Relaxed point defects in C3N2 (P21/c)

Each is one defect in a periodic cell, named by the atoms that it adds and removes. Nearby atoms may have rearranged, and its site needn't be the most stable one. Unless it was free, the lattice is the bulk crystal's, which may come from another functional.

One C vacancy (C47N32, charge +2), loosely relaxed in r2SCAN+rVV10:
79
Lattice="-5.9851 5.9887 7.2145 5.9851 5.9887 -7.2145 -7.7379 5.9887 -7.2575" pbc="T T T"
C -3.268 13.526 -12.135
C -3.616 12.446 -11.297
C -2.61 11.715 -10.616
N -1.907 11.033 -9.991
N 0.955 9.407 -9.932
N -5.611 9.98 -9.802
N 3.442 7.951 -8.539
N -3.332 13.805 -8.474
N -3.538 7.913 -8.339
N -6.483 7.156 -7.905
C -0.015 7.445 -7.872
C -2.646 8.509 -7.896
C -6.853 8.202 -7.56
C -0.308 8.719 -7.32
C -1.57 9.24 -7.336
N -6.729 10.493 -7.345
N -7.084 11.719 -7.263
C -7.456 9.437 -7.218
C -7.034 12.877 -7.102
C -7.172 14.272 -6.968
C -1.892 10.502 -6.78
C 0.786 9.372 -6.7
C -6.051 15.009 -6.503
N -2.113 5.501 -6.326
N -2.22 11.522 -6.333
N 1.73 9.776 -6.161
N -5.172 15.688 -6.164
N -9.065 8.467 -5.589
N 0.704 7.193 -4.881
N -6.319 7.087 -4.744
N -6.402 12.782 -4.654
N -2.505 8.507 -4.584
C 1.692 6.719 -4.496
N -9.546 14.579 -4.478
C -5.435 6.481 -4.298
C -5.49 12.269 -4.15
C -2.873 13.377 -4.159
C -2.769 7.467 -4.14
C -9.851 13.576 -3.977
C 2.802 6.063 -3.921
C -4.399 5.724 -3.686
C -3.123 6.209 -3.589
C -4.398 11.577 -3.571
C -3.134 12.102 -3.595
C -10.172 12.309 -3.419
C 2.462 4.923 -3.154
C -4.757 4.462 -3.147
C -4.696 10.307 -3.018
C -2.052 11.382 -3.025
C -9.091 11.507 -2.968
C -2.117 5.5 -2.874
N -8.205 10.815 -2.675
N -4.982 9.261 -2.604
N 1.822 9.429 -2.487
N -1.193 10.775 -2.535
N -1.304 4.973 -2.232
N -2.666 7.822 -1.07
N -5.732 12.392 -1.094
N -5.57 6.345 -0.827
C -8.492 8.418 -0.705
C -1.988 2.639 -0.565
C -1.744 8.297 -0.546
C -5.852 7.397 -0.426
C -7.476 9.17 -0.054
C -0.626 8.932 0.034
C -6.2 8.683 0.063
C -0.771 10.312 0.332
C -1.231 3.331 0.486
C -7.824 10.447 0.458
N -0.935 11.424 0.619
C -5.172 9.456 0.67
C -1.737 4.666 0.801
N -1.942 5.771 1.067
N -4.322 10.086 1.151
N -8.665 8.441 2.606
N -5.64 7.164 2.772
C -4.779 6.563 3.27
C -3.71 5.822 3.835
C -3.975 4.518 4.335

One C vacancy (C47N32, charge -2), loosely relaxed in r2SCAN+rVV10:
79
Lattice="-5.9851 5.9887 7.2145 5.9851 5.9887 -7.2145 -7.7379 5.9887 -7.2575" pbc="T T T"
N -3.906 13.732 -11.063
C -4.205 12.532 -10.776
C -3.148 11.689 -10.234
N 0.855 9.437 -9.909
N -2.247 11.089 -9.808
N 3.457 7.844 -8.288
N -3.392 7.871 -8.312
N -6.612 12.358 -8.112
N -3.527 13.868 -8.025
C -6.712 7.508 -7.914
C 0.094 7.415 -7.77
C -2.523 8.481 -7.841
C -6.809 13.439 -7.736
C -7.036 8.76 -7.347
C -1.463 9.209 -7.25
C -0.194 8.681 -7.207
C -7.089 14.732 -7.248
C -5.991 9.517 -6.767
C -1.751 10.477 -6.695
C -6.03 15.488 -6.689
C 0.878 9.406 -6.633
N -2.054 5.583 -6.253
N 4.877 5.629 -6.335
N -5.147 10.127 -6.252
N -1.989 11.512 -6.227
N -6.449 7.166 -4.8
N 0.304 7.22 -4.695
N -6.419 13.096 -4.679
N -2.736 8.56 -4.62
N -9.489 14.517 -4.638
C -5.626 6.536 -4.272
C 1.166 6.597 -4.208
C -2.977 7.518 -4.168
C -5.555 12.47 -4.219
C -9.743 13.489 -4.161
C -2.912 13.49 -4.139
C -4.602 5.776 -3.66
C -4.499 11.71 -3.659
C 2.223 5.894 -3.631
C -3.31 6.261 -3.617
C -10.044 12.217 -3.63
C -3.216 12.204 -3.632
C -4.917 4.504 -3.128
C 1.972 4.624 -3.114
C -4.813 10.433 -3.137
C -2.155 11.449 -3.075
C -8.991 11.464 -3.066
C -2.282 5.509 -3.001
N 1.822 3.549 -2.674
N 1.932 9.34 -2.707
N -5.044 9.379 -2.708
N -8.136 10.818 -2.614
N -1.282 10.836 -2.614
N -1.45 4.885 -2.483
N -12.47 12.445 -1.132
N -5.673 12.377 -1.051
N -5.661 6.404 -0.956
N -2.55 7.88 -1.048
C -1.654 2.446 -0.589
C -5.915 7.464 -0.555
C -1.686 8.499 -0.58
C -8.586 8.488 -0.46
C -0.605 3.201 -0.013
C -6.205 8.749 -0.043
C -7.488 9.246 0
C -0.628 9.254 -0.021
C -5.107 9.496 0.445
C -7.781 10.526 0.528
C -0.909 10.545 0.484
C -0.937 4.431 0.591
N -4.177 10.074 0.834
N -4.224 4.02 1.034
N -11.156 10.126 0.99
N -1.194 5.456 1.072
N -5.518 7.035 2.523
N -8.67 8.562 2.661
C -4.641 6.428 2.986
C -3.58 5.693 3.562
C -3.866 4.416 4.075

One C vacancy (C47N32, charge +1, atomic moments summing to 0.6 μB), loosely relaxed in r2SCAN+rVV10:
79
Lattice="-5.9851 5.9887 7.2145 5.9851 5.9887 -7.2145 -7.7379 5.9887 -7.2575" pbc="T T T"
C -3.609 12.544 -11.284
C -2.606 11.798 -10.611
N -1.9 11.106 -9.997
N 0.979 9.423 -9.885
N -5.55 10.011 -9.813
N -3.513 7.873 -8.354
N 3.427 7.855 -8.366
N -3.389 13.756 -8.376
N -6.526 7.141 -7.963
C -2.641 8.5 -7.915
C -0.017 7.46 -7.829
C -6.906 8.176 -7.594
C -0.315 8.739 -7.293
C -1.581 9.245 -7.347
N -6.656 10.451 -7.256
C -7.462 9.412 -7.191
N -7.001 11.667 -7.195
C -7.015 12.837 -7.225
C -7.156 14.212 -7.063
C -1.907 10.507 -6.79
C 0.748 9.415 -6.648
C -6.043 14.949 -6.578
N -2.113 5.474 -6.326
N -2.225 11.523 -6.329
N -5.176 15.614 -6.189
N 1.654 9.868 -6.083
N -9.071 8.707 -5.353
N 0.677 7.18 -4.898
N -6.285 7.11 -4.767
C -9.267 7.662 -4.833
N -2.554 8.495 -4.639
C 1.673 6.739 -4.497
N -9.535 14.561 -4.499
N -6.476 12.864 -4.446
C -5.418 6.482 -4.321
C -2.789 7.454 -4.182
C -2.885 13.4 -4.109
C -5.531 12.335 -4.033
C -9.829 13.549 -4.011
C 2.798 6.119 -3.922
C -4.394 5.717 -3.702
C -3.113 6.193 -3.622
C -3.146 12.117 -3.566
C -4.419 11.617 -3.53
C -10.152 12.283 -3.456
C 2.504 4.964 -3.165
C -4.744 4.464 -3.137
C -2.056 11.373 -3.052
C -4.705 10.334 -3.002
C -9.085 11.476 -2.985
C -2.09 5.483 -2.933
N -8.221 10.776 -2.657
N -4.988 9.282 -2.602
N -1.172 10.757 -2.62
N 1.853 9.416 -2.522
N -1.267 4.939 -2.316
N -2.647 7.818 -1.195
N -5.749 12.399 -1.038
N -5.568 6.327 -0.834
C -1.725 8.288 -0.666
C -8.525 8.374 -0.65
C -1.97 2.561 -0.429
C -5.861 7.377 -0.435
C -0.609 8.895 -0.061
C -7.493 9.134 -0.037
C -6.21 8.661 0.055
C -0.759 10.255 0.292
C -1.19 3.359 0.522
C -7.833 10.414 0.469
C -5.173 9.439 0.637
N -0.959 11.349 0.624
C -1.718 4.711 0.704
N -2.01 5.801 0.942
N -4.317 10.071 1.102
N -8.661 8.464 2.665
N -5.619 7.168 2.754
C -4.762 6.56 3.248
C -3.696 5.812 3.806
C -3.958 4.509 4.306

One C vacancy (C47N32, charge -1, atomic moments summing to 0.7 μB), loosely relaxed in r2SCAN+rVV10:
79
Lattice="-5.9851 5.9887 7.2145 5.9851 5.9887 -7.2145 -7.7379 5.9887 -7.2575" pbc="T T T"
N -3.852 13.619 -11.253
C -4.179 12.448 -10.825
C -3.13 11.645 -10.244
N 0.842 9.437 -9.911
N -2.251 11.035 -9.794
N 3.456 7.848 -8.316
N -3.377 7.881 -8.346
N -6.625 12.358 -8.103
N -3.524 13.848 -7.996
C -6.712 7.513 -7.934
C -2.515 8.486 -7.856
C 0.104 7.421 -7.763
C -6.82 13.437 -7.721
C -7.04 8.765 -7.363
C -1.458 9.208 -7.25
C -0.19 8.685 -7.197
C -7.098 14.735 -7.237
C -5.992 9.519 -6.777
C -1.752 10.475 -6.693
C -6.04 15.489 -6.671
C 0.875 9.41 -6.608
N -2.06 5.581 -6.251
N 4.875 5.646 -6.349
N -5.145 10.118 -6.257
N -1.986 11.51 -6.223
N -6.428 7.16 -4.795
N 0.333 7.194 -4.694
N -6.421 13.092 -4.686
N -2.716 8.561 -4.614
N -9.495 14.528 -4.638
C -5.6 6.526 -4.285
C 1.197 6.575 -4.208
C -2.964 7.523 -4.16
C -5.555 12.47 -4.226
C -9.757 13.499 -4.171
C -2.914 13.489 -4.141
C -4.574 5.765 -3.671
C -4.5 11.71 -3.664
C 2.247 5.86 -3.622
C -3.296 6.259 -3.615
C -10.07 12.23 -3.625
C -3.221 12.204 -3.631
C -4.902 4.495 -3.137
C 1.996 4.586 -3.107
C -4.818 10.435 -3.14
C -2.162 11.449 -3.071
C -2.264 5.509 -2.997
C -9.021 11.473 -3.043
N 1.819 3.514 -2.674
N -5.073 9.391 -2.703
N 1.846 9.409 -2.638
N -8.169 10.842 -2.57
N -1.287 10.839 -2.612
N -1.427 4.889 -2.484
N -2.547 7.895 -1.069
N -12.465 12.45 -1.149
N -5.652 6.423 -0.963
N -5.662 12.384 -1.045
C -1.657 2.452 -0.616
C -1.686 8.515 -0.598
C -5.91 7.472 -0.541
C -8.581 8.466 -0.438
C -0.607 3.202 -0.034
C -6.203 8.757 -0.02
C -7.485 9.237 0.023
C -0.628 9.269 -0.032
C -5.111 9.521 0.46
C -7.782 10.522 0.541
C -0.909 10.564 0.465
C -0.944 4.423 0.592
N -4.187 10.118 0.834
N -11.164 10.123 1.011
N -4.238 4.03 1.071
N -1.212 5.428 1.108
N -5.523 7.076 2.499
N -8.657 8.556 2.658
C -4.66 6.476 2.992
C -3.605 5.739 3.585
C -3.904 4.463 4.123

One N vacancy (C48N31, charge +1), loosely relaxed in r2SCAN+rVV10:
79
Lattice="-5.9851 5.9887 7.2145 5.9851 5.9887 -7.2145 -7.7379 5.9887 -7.2575" pbc="T T T"
C -3.688 13.677 -11.598
C -4.007 12.418 -11.022
C -2.97 11.656 -10.42
N 0.976 9.494 -9.935
N -2.148 11.005 -9.921
N -3.361 7.861 -8.335
N -3.571 13.839 -8.137
C 0.167 7.542 -7.86
C -2.496 8.492 -7.887
C -6.887 7.398 -7.75
C -6.991 8.737 -7.336
C -0.165 8.808 -7.307
C -1.453 9.273 -7.322
N -7.743 11.933 -6.878
C -1.809 10.53 -6.771
C -5.863 9.34 -6.739
C 0.88 9.581 -6.732
C -7.415 14.402 -6.539
N 4.716 5.453 -6.439
N -2.107 5.583 -6.273
N -2.121 11.551 -6.317
C -7.136 13.007 -6.349
N -5.013 9.918 -6.2
C -6.388 15.285 -6.113
N -5.499 15.979 -5.836
N -6.154 12.684 -5.484
N 0.483 7.201 -4.854
N -6.392 7.148 -4.766
N -9.416 8.726 -4.837
C -5.331 12.275 -4.766
N -2.607 8.689 -4.582
N -9.732 14.26 -4.451
C 1.382 6.642 -4.376
C -5.523 6.562 -4.266
C -2.889 7.644 -4.165
C -2.843 13.532 -4.155
C -10.026 13.236 -3.986
C -4.414 11.695 -3.888
C 2.451 5.941 -3.765
C -4.46 5.842 -3.661
C -3.2 6.37 -3.627
C -3.178 12.262 -3.638
C -10.326 11.963 -3.438
C -4.81 10.471 -3.287
C -4.753 4.563 -3.124
C 2.138 4.711 -3.129
C -2.117 5.683 -3.022
C -9.226 11.256 -2.893
C -2.238 11.54 -2.871
N -5.143 9.487 -2.77
N 1.873 3.726 -2.575
N -1.201 5.185 -2.512
N 1.579 9.123 -2.458
N -8.278 10.712 -2.497
N -1.468 10.867 -2.318
N -2.486 2.324 -1.203
N -5.556 12.503 -1.115
N -5.742 6.432 -1.043
N -2.727 7.593 -0.866
N -12.74 12.303 -0.933
C -1.568 2.912 -0.803
C -5.997 7.458 -0.563
C -8.657 8.471 -0.526
C -1.877 8.21 -0.365
C -0.396 3.508 -0.283
C -6.302 8.721 0.002
C -7.574 9.229 -0.006
C -0.327 4.855 0.084
C -0.84 8.965 0.221
C -1.077 10.34 0.456
C -7.863 10.517 0.514
C -5.238 9.456 0.586
N -4.245 4.214 0.955
N -4.369 10.044 1.084
N -8.612 8.608 2.649
N -5.726 6.884 2.711
C -4.898 6.23 3.196
C -3.857 5.461 3.782
C -4.159 4.181 4.317

One N vacancy (C48N31, charge -1), loosely relaxed in r2SCAN+rVV10:
79
Lattice="-5.9851 5.9887 7.2145 5.9851 5.9887 -7.2145 -7.7379 5.9887 -7.2575" pbc="T T T"
C -3.902 13.564 -11.349
C -4.144 12.262 -10.853
C -3.056 11.547 -10.294
N 0.838 9.475 -9.828
N -2.157 10.983 -9.827
N -3.139 8.035 -8.788
N 3.044 7.98 -8.346
N -3.425 13.881 -8.33
N -6.444 12.377 -8.191
C -2.395 8.599 -8.101
C 0.117 7.486 -7.694
C -6.788 13.381 -7.721
C -5.68 6.865 -7.495
C -6.64 7.781 -7.317
C -7.576 8.562 -7.255
C -1.44 9.295 -7.326
C -0.189 8.763 -7.163
C -7.14 14.632 -7.16
C -1.818 10.539 -6.763
C 0.812 9.483 -6.47
N -2.086 5.619 -6.35
C -6.151 15.323 -6.423
N 4.799 5.524 -6.299
N -2.159 11.541 -6.288
N -5.362 15.923 -5.82
N -2.896 8.561 -4.814
N -9.559 14.524 -4.779
N -6.437 12.945 -4.711
N 0.383 7.101 -4.605
N -9.71 8.656 -4.519
N -6.614 7.242 -4.298
C -3.063 7.524 -4.32
C -9.757 13.472 -4.333
C 1.254 6.475 -4.163
C -5.533 12.44 -4.184
C -2.951 13.63 -4.144
C -5.696 6.594 -4.004
C -3.312 6.261 -3.727
C -10.051 12.222 -3.734
C 2.335 5.732 -3.624
C -4.596 5.802 -3.597
C -4.44 11.8 -3.555
C -3.197 12.385 -3.521
C -2.203 5.508 -3.272
C -8.985 11.472 -3.175
C 2.084 4.433 -3.122
C -4.882 4.529 -3.044
C -4.684 10.532 -2.978
N -1.282 4.907 -2.9
C -2.106 11.718 -2.911
N 1.9 3.359 -2.723
N -8.112 10.869 -2.703
N -4.897 9.484 -2.526
N 1.746 9.556 -2.463
N -1.214 11.149 -2.434
N -2.475 7.915 -1.357
N -5.61 6.435 -0.862
N -5.684 12.415 -0.913
C -1.657 8.5 -0.777
C -2.092 2.628 -0.643
C -8.551 8.518 -0.648
C -5.892 7.493 -0.477
N -10.864 12.017 -0.479
C -0.645 9.193 -0.071
C -7.503 9.277 -0.071
C -1.01 3.292 -0.045
C -6.227 8.781 0.006
C -7.825 10.559 0.436
C -1.157 4.583 0.473
C -0.943 10.47 0.467
C -5.182 9.54 0.589
N -1.278 5.663 0.9
N -4.319 10.152 1.069
N -4.37 4.119 1.302
N -8.743 8.64 2.513
N -5.557 7.138 2.599
C -4.672 6.548 3.065
C -3.608 5.798 3.627
C -3.941 4.573 4.254

One N vacancy (C48N31, charge +2, atomic moments summing to 0.6 μB), loosely relaxed in r2SCAN+rVV10:
79
Lattice="-5.9851 5.9887 7.2145 5.9851 5.9887 -7.2145 -7.7379 5.9887 -7.2575" pbc="T T T"
C -3.68 13.683 -11.611
C -4.001 12.435 -11.012
C -2.958 11.68 -10.412
N 0.999 9.498 -9.976
N -2.127 11.025 -9.932
N -3.384 7.893 -8.353
N -3.621 13.851 -8.085
C 0.155 7.562 -7.898
C -2.512 8.511 -7.898
C -6.865 7.424 -7.745
C -6.984 8.767 -7.339
C -0.173 8.82 -7.325
C -1.463 9.281 -7.327
N -7.753 11.937 -6.878
C -5.855 9.39 -6.761
C 0.882 9.583 -6.754
C -1.817 10.528 -6.749
C -7.371 14.387 -6.567
N 4.682 5.43 -6.456
C -7.111 13.008 -6.363
N -2.111 5.597 -6.274
N -2.147 11.529 -6.263
N -4.996 9.972 -6.24
C -6.342 15.269 -6.15
N -5.459 15.975 -5.885
N -6.123 12.673 -5.5
N 0.488 7.208 -4.866
N -9.393 8.715 -4.879
N -6.321 7.167 -4.846
C -5.318 12.256 -4.767
N -2.58 8.706 -4.536
N -9.724 14.179 -4.548
C 1.384 6.654 -4.376
C -5.475 6.579 -4.309
C -2.844 13.524 -4.164
C -2.846 7.65 -4.134
C -10.034 13.184 -4.035
C -4.418 11.674 -3.878
C 2.454 5.963 -3.756
C -4.434 5.858 -3.668
C -3.171 6.38 -3.598
C -3.18 12.255 -3.648
C -10.339 11.927 -3.45
C -4.823 10.452 -3.282
C -4.74 4.579 -3.14
C 2.139 4.745 -3.097
C -2.123 5.702 -2.923
C -9.232 11.231 -2.903
C -2.247 11.528 -2.877
N -5.149 9.462 -2.771
N 1.864 3.782 -2.509
N -8.272 10.702 -2.516
N 1.512 9.142 -2.361
N -1.248 5.227 -2.327
N -1.498 10.857 -2.294
N -2.454 2.263 -1.225
N -5.558 12.533 -1.174
N -5.769 6.436 -1.04
N -12.71 12.322 -0.908
C -1.565 2.881 -0.805
N -2.744 7.583 -0.831
C -6.033 7.455 -0.551
C -8.696 8.481 -0.498
C -0.41 3.505 -0.282
C -1.878 8.191 -0.347
C -0.322 4.875 0.017
C -6.328 8.721 0.015
C -7.598 9.234 0.002
C -0.833 8.948 0.216
C -1.08 10.315 0.463
C -7.869 10.529 0.516
C -5.248 9.445 0.588
N -4.23 4.207 0.921
N -4.356 10.017 1.064
N -5.756 6.843 2.733
N -8.62 8.606 2.651
C -4.914 6.194 3.201
C -3.871 5.429 3.791
C -4.192 4.17 4.366

One interstitial C atom (C49N32, charge +2, atomic moments summing to 1.2 μB), loosely relaxed in r2SCAN+rVV10:
81
Lattice="-5.9851 5.9887 7.2145 5.9851 5.9887 -7.2145 -7.7379 5.9887 -7.2575" pbc="T T T"
C -4.199 12.441 -10.977
C -3.235 11.954 -10.017
N 0.698 9.5 -9.746
N -2.497 11.389 -9.324
N -3.174 7.971 -8.39
N -6.462 12.595 -8.225
N -3.585 14.195 -8.137
C -6.637 7.349 -7.948
C -2.37 8.602 -7.835
C -6.79 13.582 -7.708
C 0.269 7.519 -7.502
C -6.913 8.647 -7.436
C -1.391 9.304 -7.098
C -7.182 14.791 -7.089
C -0.131 8.749 -6.919
C -5.876 9.359 -6.779
C -1.722 10.546 -6.518
C -6.172 15.581 -6.492
N -5.046 9.983 -6.257
N -1.96 5.734 -6.178
C 0.807 9.345 -6.082
N 4.494 5.427 -5.977
N -1.92 11.575 -6.018
N 3.8 7.664 -5.51
N 1.64 9.778 -5.386
C 4.012 6.402 -5.209
N -6.477 13.047 -4.82
N -6.795 6.993 -4.57
N -2.812 8.578 -4.616
N 0.204 7.246 -4.348
C -5.634 12.437 -4.305
N -9.455 14.542 -4.321
C -3.128 7.56 -4.156
C 3.433 7.945 -4.199
C -5.841 6.512 -4.112
C -3.03 13.502 -4.129
C 1.065 6.547 -3.983
C -9.668 13.457 -3.96
N -10.632 9.085 -3.749
C -4.596 11.71 -3.665
C -9.902 12.085 -3.685
C -4.731 5.816 -3.556
C 2.173 5.815 -3.551
C -3.454 6.304 -3.584
C -3.334 12.233 -3.572
C 2.027 4.522 -3.062
C -4.905 10.443 -3.108
C -8.863 11.353 -3.073
C -5.027 4.547 -2.988
C -2.367 5.568 -3.04
C -2.319 11.515 -2.881
N 1.903 3.43 -2.67
N -1.448 5.01 -2.601
N -5.139 9.403 -2.648
N -7.996 10.788 -2.544
N -1.529 10.913 -2.279
N -2.403 1.993 -1.41
N -12.429 12.261 -1.125
C -1.484 2.538 -0.956
N -2.625 7.816 -0.969
N -5.738 6.482 -0.854
N -5.37 12.512 -0.775
C -5.972 7.547 -0.458
C -1.793 8.448 -0.461
C -8.62 8.69 -0.461
C -0.423 3.208 -0.299
C -6.237 8.837 0.069
C -7.497 9.368 0.084
C -0.764 9.205 0.154
C -0.757 4.444 0.312
C -5.132 9.559 0.6
C -7.745 10.658 0.618
C -1.153 10.401 0.773
N -1.089 5.416 0.856
N -4.216 10.135 1.02
N -11.323 10.255 1.185
N -5.227 7.062 2.296
C -4.349 6.367 2.608
N -8.803 8.551 2.609
C -3.482 4.095 2.851
C -3.323 5.511 3.08

One interstitial C atom (C49N32, charge +3, atomic moments summing to 0.6 μB), loosely relaxed in r2SCAN+rVV10:
81
Lattice="-5.9851 5.9887 7.2145 5.9851 5.9887 -7.2145 -7.7379 5.9887 -7.2575" pbc="T T T"
C -4.246 13.938 -11.443
C -4.187 12.438 -10.964
C -3.267 11.953 -9.958
N 0.695 9.511 -9.679
N -2.565 11.361 -9.252
N -3.184 7.965 -8.441
N -6.434 12.635 -8.3
C -6.614 7.377 -7.988
C -2.411 8.602 -7.851
C -6.786 13.592 -7.742
C 0.234 7.522 -7.485
C -6.888 8.673 -7.469
C -1.454 9.298 -7.083
C -7.196 14.783 -7.099
C -0.192 8.738 -6.892
C -5.842 9.379 -6.819
C -1.776 10.54 -6.503
C -6.193 15.574 -6.495
N -5.002 9.994 -6.301
N -1.946 5.756 -6.205
N 4.549 5.42 -5.954
C 0.708 9.322 -6.014
N -1.954 11.576 -6.005
N 4.015 7.682 -5.453
N 1.511 9.792 -5.306
C 4.128 6.412 -5.158
N -6.458 13.031 -4.848
N -2.793 8.545 -4.671
N -6.832 6.944 -4.495
N 0.235 7.284 -4.365
C -5.611 12.425 -4.331
N -9.415 14.508 -4.317
C -3.126 7.541 -4.19
C -5.853 6.487 -4.067
C -3.022 13.526 -4.1
C 1.085 6.554 -4.034
C -9.648 13.42 -3.977
C -4.576 11.708 -3.675
C -9.904 12.049 -3.72
C 2.183 5.805 -3.613
C -3.448 6.296 -3.591
C -4.724 5.806 -3.53
C -3.322 12.252 -3.55
C 2.018 4.508 -3.138
C -2.347 5.573 -3.054
C -4.879 10.437 -3.126
C -8.858 11.298 -3.147
C -5.016 4.547 -2.939
N 1.879 3.416 -2.753
C -2.318 11.543 -2.834
N -5.112 9.397 -2.664
N -1.417 5.029 -2.62
N -7.992 10.714 -2.635
N -1.538 10.94 -2.218
N -2.417 2.016 -1.347
N -12.397 12.293 -1.175
N -2.64 7.802 -0.976
N -9.556 8.256 -0.993
C -1.479 2.566 -0.938
N -5.767 6.46 -0.805
N -5.387 12.526 -0.769
C -1.812 8.441 -0.469
C -8.617 8.713 -0.484
C -5.984 7.538 -0.431
C -0.399 3.237 -0.313
C -6.238 8.838 0.076
C -0.781 9.196 0.145
C -7.496 9.377 0.085
C -0.728 4.466 0.318
C -5.123 9.554 0.595
C -7.74 10.673 0.607
C -1.155 10.392 0.766
N -1.069 5.418 0.891
N -4.195 10.121 1.003
N -11.354 10.257 1.191
N -5.281 7.069 2.372
N -8.799 8.573 2.632
C -4.402 6.373 2.677
C -3.543 4.093 2.872
C -3.365 5.51 3.11
N -2.928 3.085 3.444

One interstitial C atom (C49N32, charge +1, atomic moments summing to 0.7 μB), loosely relaxed in r2SCAN+rVV10:
81
Lattice="-5.9851 5.9887 7.2145 5.9851 5.9887 -7.2145 -7.7379 5.9887 -7.2575" pbc="T T T"
C -4.152 12.483 -10.975
C -3.16 11.984 -10.052
N 0.711 9.488 -9.804
N -2.398 11.42 -9.386
N -3.164 7.969 -8.362
N -6.517 12.552 -8.168
N -3.628 14.168 -8.104
C -6.631 7.347 -7.947
C -2.338 8.596 -7.835
C -6.829 13.566 -7.697
C 0.293 7.508 -7.47
C -6.924 8.637 -7.427
C -1.355 9.302 -7.112
C -7.22 14.788 -7.102
C -0.095 8.748 -6.899
C -5.899 9.36 -6.764
C -1.69 10.546 -6.541
C -6.208 15.577 -6.506
N -5.085 9.989 -6.226
N -1.977 5.703 -6.147
C 0.847 9.339 -6.076
N 4.402 5.415 -5.964
N -1.91 11.573 -6.044
N 3.709 7.677 -5.519
N 1.675 9.785 -5.376
C 3.957 6.397 -5.219
N -6.488 13.062 -4.775
N -6.732 7.051 -4.63
N -2.821 8.601 -4.576
C -5.641 12.446 -4.272
N -9.451 14.56 -4.323
C -5.809 6.531 -4.153
N 0.21 7.28 -4.232
C 3.459 7.976 -4.205
C -3.024 13.478 -4.16
C -3.115 7.568 -4.137
C -9.67 13.48 -3.951
C 1.101 6.592 -3.92
N -10.584 9.121 -3.727
C -4.599 11.706 -3.657
C -9.906 12.112 -3.663
C -4.719 5.816 -3.584
C -3.441 6.303 -3.588
C -3.326 12.207 -3.604
C 2.222 5.86 -3.529
C -4.913 10.445 -3.093
C -5.024 4.542 -3.034
C 2.069 4.569 -3.031
C -2.367 5.556 -3.034
C -8.866 11.396 -3.033
C -2.295 11.475 -2.955
N 1.916 3.487 -2.623
N -1.469 4.974 -2.585
N -5.152 9.408 -2.632
N -7.995 10.848 -2.493
N -1.484 10.867 -2.388
N -2.374 1.93 -1.446
N -12.423 12.261 -1.129
C -1.485 2.489 -0.953
N -2.648 7.816 -0.98
N -5.739 6.488 -0.914
N -5.361 12.5 -0.75
C -5.995 7.537 -0.493
C -1.818 8.446 -0.468
C -8.655 8.677 -0.462
C -0.445 3.174 -0.28
C -6.269 8.818 0.052
C -7.526 9.353 0.07
C -0.797 9.211 0.156
C -0.796 4.408 0.323
C -5.163 9.528 0.592
C -7.766 10.637 0.622
N -1.127 5.391 0.847
C -1.181 10.403 0.788
N -4.245 10.096 1.018
N -11.352 10.242 1.17
N -5.205 7.06 2.244
C -4.33 6.375 2.582
N -8.803 8.534 2.592
C -3.464 4.109 2.862
C -3.309 5.527 3.082

One interstitial N atom (C48N33, charge +1), loosely relaxed in r2SCAN+rVV10:
81
Lattice="-5.9851 5.9887 7.2145 5.9851 5.9887 -7.2145 -7.7379 5.9887 -7.2575" pbc="T T T"
C -3.847 13.382 -11.401
C -4.175 12.069 -10.966
C -3.128 11.288 -10.407
N 0.977 9.415 -9.928
N -2.256 10.685 -9.933
N -3.548 13.386 -8.551
N -3.397 7.892 -8.15
N -6.605 12.344 -8.24
N 3.417 7.932 -8.132
C -0.017 7.609 -7.851
C -6.805 13.398 -7.795
C -6.729 7.511 -7.745
C -2.57 8.596 -7.739
C -7.043 14.694 -7.268
C -7.058 8.766 -7.172
C -0.237 8.87 -7.238
C -1.511 9.375 -7.205
C -5.915 15.444 -6.836
C -5.992 9.519 -6.613
C 0.855 9.543 -6.64
C -1.833 10.626 -6.632
N 4.934 5.577 -6.199
N -5.115 10.129 -6.158
N -2.099 11.662 -6.186
N -1.846 5.745 -5.837
N 0.447 7.152 -4.767
N -6.314 13.264 -4.805
N -6.408 7.166 -4.614
N -9.572 8.487 -4.476
N -9.476 14.413 -4.481
N -2.586 8.615 -4.417
C 1.258 6.46 -4.306
C -5.428 12.703 -4.306
C -2.761 13.756 -4.211
C -5.549 6.566 -4.111
C -9.801 13.433 -3.95
C -2.901 7.626 -3.895
C 2.272 5.632 -3.759
C -4.369 11.995 -3.685
C -3.099 12.504 -3.628
C -4.503 5.829 -3.499
C -3.248 6.36 -3.356
C -10.245 12.222 -3.362
C 1.896 4.36 -3.259
C -4.794 4.514 -3.058
C -4.695 10.723 -3.145
C -2.063 11.752 -3.013
N 1.596 3.322 -2.834
C -2.219 5.602 -2.741
N 1.599 9.379 -2.692
N -4.979 9.684 -2.712
N -1.225 11.123 -2.511
C -9.427 11.538 -2.446
N -1.373 4.961 -2.27
N -8.813 10.948 -1.653
N -5.942 12.56 -1.153
C -8.628 8.086 -1.104
N -12.425 12.474 -0.989
N -5.641 6.225 -0.865
N -2.627 7.947 -0.837
C -7.642 9.017 -0.706
C -8.114 10.393 -0.651
C -5.976 7.296 -0.569
C -1.674 2.519 -0.453
C -1.691 8.505 -0.434
C -6.386 8.629 -0.328
C -0.568 9.227 0.045
C -0.602 3.254 0.119
C -5.45 9.516 0.261
N -7.972 11.135 0.429
C -0.823 10.516 0.575
C -0.901 4.498 0.733
N -10.96 10.066 0.684
N -4.707 10.234 0.793
N -4.241 4.089 1.096
N -1.133 5.503 1.264
N -5.442 7.091 2.242
N -8.451 8.775 2.507
C -4.671 6.444 2.823
C -3.753 5.712 3.611
C -4.141 4.449 4.114
